Relaxed structures from a DFT study of gaseous RhCp(CO)2; name: dicarbonyl(cyclopentadienyl)rhodium

They can include metastable forms and fragments. An ion may have rearranged or come apart. Learned potentials proposed many of the starting structures.

The cation of RhCp(CO)2 (7 C, 5 H, 2 O and 1 Rh atoms, charge +1, doublet), relaxed in ωB97X-D3(BJ):
15
pbc="F F F"
Rh -0.161 0.712 -0.394
C 0.476 0.096 1.672
C -0.782 -0.482 1.331
C -0.578 -1.389 0.223
C 0.778 -1.297 -0.168
C 1.423 -0.332 0.695
H 0.659 0.814 2.473
H -1.717 -0.341 1.873
H -1.342 -2.013 -0.243
H 1.249 -1.837 -0.99
H 2.477 -0.056 0.663
C 0.877 1.455 -1.886
O 1.499 1.825 -2.748
C -1.917 1.284 -1.061
O -2.942 1.558 -1.438

The anion of RhCp(CO)2 (7 C, 5 H, 2 O and 1 Rh atoms, charge -1, doublet), relaxed in ωB97X-D3(BJ):
15
pbc="F F F"
Rh -0.247 0.709 -0.705
C 1.118 -0.054 1.292
C -0.237 -0.198 1.706
C -0.841 -1.211 0.909
C 0.141 -1.704 0.006
C 1.353 -0.994 0.248
H 1.848 0.641 1.709
H -0.738 0.396 2.473
H -1.881 -1.54 0.968
H -0.007 -2.486 -0.741
H 2.292 -1.129 -0.292
C 0.433 1.133 -2.37
O 0.656 1.591 -3.418
C -1.584 1.99 -0.744
O -2.306 2.856 -1.04
